Relaxed structures: Fm-3m Cs2TeCl6(100) on Pbca HfO2(010)

1 cell of Cs2TeCl6(100) on 2 of HfO2(010), with [01-1] along [10-1]; the film is strained by +0.4% and −3.0% in the plane and +1.4% along its normal. The learned potential PET-MAD placed the film on the substrate, for up to three pairs of terminations. DFT then relaxed up to 6 Å on each side of the interface, with the rest of the substrate held and the rest of the film rigid, and the same atoms of each slab alone.

The interface (24 Cl, 8 Cs, 32 Hf, 64 O and 4 Te atoms), relaxed in r2SCAN+rVV10:
132
Lattice="5.037 5.2138 0 -5.037 5.2138 0 0 0 56" pbc="T T F"
O -2.98 3.417 6.839
O 2.057 3.417 6.839
O -0.464 4.408 6.842
O -0.464 9.621 6.842
Hf -1.346 2.945 7.847
Hf -3.865 4.876 7.846
Hf 1.172 4.876 7.846
Hf -1.346 8.159 7.847
O -0.033 1.41 8.655
O -2.551 6.411 8.655
O 2.486 6.411 8.655
O -0.033 6.624 8.655
O -2.48 3.921 9.268
O 0.038 3.901 9.268
O 2.557 3.921 9.268
O 0.038 9.114 9.268
Hf 1.271 2.375 10.103
Hf -1.247 5.445 10.103
Hf 3.79 5.445 10.103
Hf 1.271 7.589 10.103
O 0.634 0.657 11.046
O -1.885 1.951 11.047
O 0.634 5.871 11.046
O -1.885 7.165 11.047
O 0.655 3.249 11.861
O -1.864 4.573 11.861
O 3.173 4.573 11.861
O 0.655 8.463 11.861
Hf -1.23 2.79 12.802
Hf -3.749 5.031 12.802
Hf 1.288 5.031 12.802
Hf -1.23 8.004 12.802
O -0.012 1.242 13.716
O -0.012 6.456 13.716
O -2.531 6.579 13.716
O 2.506 6.579 13.716
O -2.506 3.849 14.185
O 2.531 3.849 14.185
O 0.012 3.972 14.185
O 0.012 9.185 14.185
Hf 1.23 2.424 15.099
Hf -1.288 5.397 15.099
Hf 3.749 5.397 15.099
Hf 1.23 7.638 15.099
O -0.662 1.962 16.033
O -3.181 5.859 16.033
O 1.856 5.859 16.033
O -0.662 7.176 16.033
O 1.856 3.252 16.852
O -0.662 4.569 16.852
O 4.375 4.569 16.852
O 1.856 8.466 16.852
Hf -1.288 2.79 17.786
Hf -3.807 5.031 17.786
Hf 1.23 5.031 17.786
Hf -1.288 8.004 17.786
O 0.012 1.365 18.7
O -2.506 6.456 18.7
O 2.531 6.456 18.7
O 0.012 6.579 18.7
O -0.012 3.849 19.169
O -2.531 3.972 19.169
O 2.506 3.972 19.169
O -0.012 9.063 19.169
Hf 1.288 2.424 20.083
Hf -1.23 5.397 20.083
Hf 3.807 5.397 20.083
Hf 1.288 7.638 20.083
O -1.869 1.955 21.035
O -4.376 5.851 21.015
O 0.668 5.853 21.023
O -1.827 7.194 20.992
O 0.668 3.255 21.847
O -1.881 4.541 21.839
O 3.174 4.579 21.84
O 0.644 8.471 21.822
Hf -1.258 2.807 22.787
Hf -3.783 4.968 22.774
Hf 1.318 5.032 22.778
Hf -1.226 8.07 22.774
O -2.489 6.548 23.515
O 0.021 1.261 23.616
O 0.046 6.544 23.642
O 2.558 6.529 23.725
O -0.005 4.039 24.138
O -2.537 3.808 24.244
O 2.532 3.836 24.243
O -0.01 9.204 24.208
Hf 1.205 2.347 24.902
Hf -1.345 5.51 24.906
Hf 3.831 5.584 25.238
Hf 1.198 7.457 25.156
O -0.399 2.006 26.006
O -2.941 6.145 25.95
O -0.347 6.66 26.136
O 2.203 6.096 26.186
Cl 0.07 9.477 27.321
Cs -2.078 7.106 28.397
Te 0.393 9.729 30.474
Cl 0.362 1.813 30.706
Cl -2.123 4.509 30.695
Cl 2.941 4.52 30.733
Cl 0.468 7.226 30.724
Cl 0.422 9.737 32.914
Cs -2.091 7.119 33.207
Cs 2.954 7.142 33.197
Cl 0.438 4.526 33.292
Cl 0.404 1.973 35.846
Te 0.444 4.526 35.845
Cl 2.985 4.492 35.844
Cl -2.095 4.563 35.843
Cl 0.479 7.078 35.845
Cl 0.444 4.527 38.4
Cs -2.076 7.134 38.472
Cs 2.961 7.137 38.476
Cl 0.443 9.74 38.551
Cl 0.479 1.864 41.106
Cl -2.053 4.492 41.105
Cl 2.942 4.563 41.105
Cl 0.404 7.187 41.107
Te 0.444 9.74 41.106
Cs 2.962 7.133 43.711
Cl 0.441 9.738 43.669
Cs -2.075 7.136 43.775
Cl 0.442 4.525 43.892
Cl 0.446 1.972 46.364
Cl -2.107 4.486 46.374
Te 0.441 4.526 46.44
Cl 2.989 4.559 46.371
Cl 0.437 7.075 46.365
Cs 2.964 7.129 48.701
Cl 0.44 4.529 49.039

The strained slab of Fm-3m Cs2TeCl6(100) alone (24 Cl, 8 Cs and 4 Te atoms), relaxed in r2SCAN+rVV10:
36
Lattice="5.037 5.2138 0 -5.037 5.2138 0 0 0 34.56" pbc="T T F"
Cl 0.521 9.717 6.726
Cs -1.971 7.089 7.079
Te 0.485 9.747 9.329
Cl 0.485 1.87 9.369
Cl 2.973 4.499 9.354
Cl -2.004 4.561 9.415
Cl 0.504 7.191 9.423
Cl 0.471 9.764 11.869
Cs -2.033 7.148 12.035
Cs 3.007 7.154 11.981
Cl 0.493 4.54 12.093
Te 0.491 4.544 14.649
Cl 3.032 4.511 14.648
Cl -2.048 4.581 14.647
Cl 0.526 7.096 14.649
Cl 0.451 1.991 14.65
Cl 0.491 4.545 17.204
Cs -2.029 7.152 17.276
Cs 3.008 7.155 17.281
Cl 0.49 9.758 17.355
Cl 0.527 1.883 19.91
Cl -2.005 4.511 19.909
Cl 2.989 4.581 19.909
Cl 0.451 7.205 19.912
Te 0.491 9.758 19.91
Cs 3.009 7.151 22.515
Cl 0.488 9.756 22.474
Cs -2.028 7.154 22.579
Cl 0.489 4.543 22.696
Cl 0.493 1.99 25.168
Cl -2.06 4.504 25.178
Te 0.489 4.544 25.244
Cl 3.036 4.577 25.175
Cl 0.484 7.094 25.169
Cs 3.011 7.147 27.505
Cl 0.487 4.547 27.844
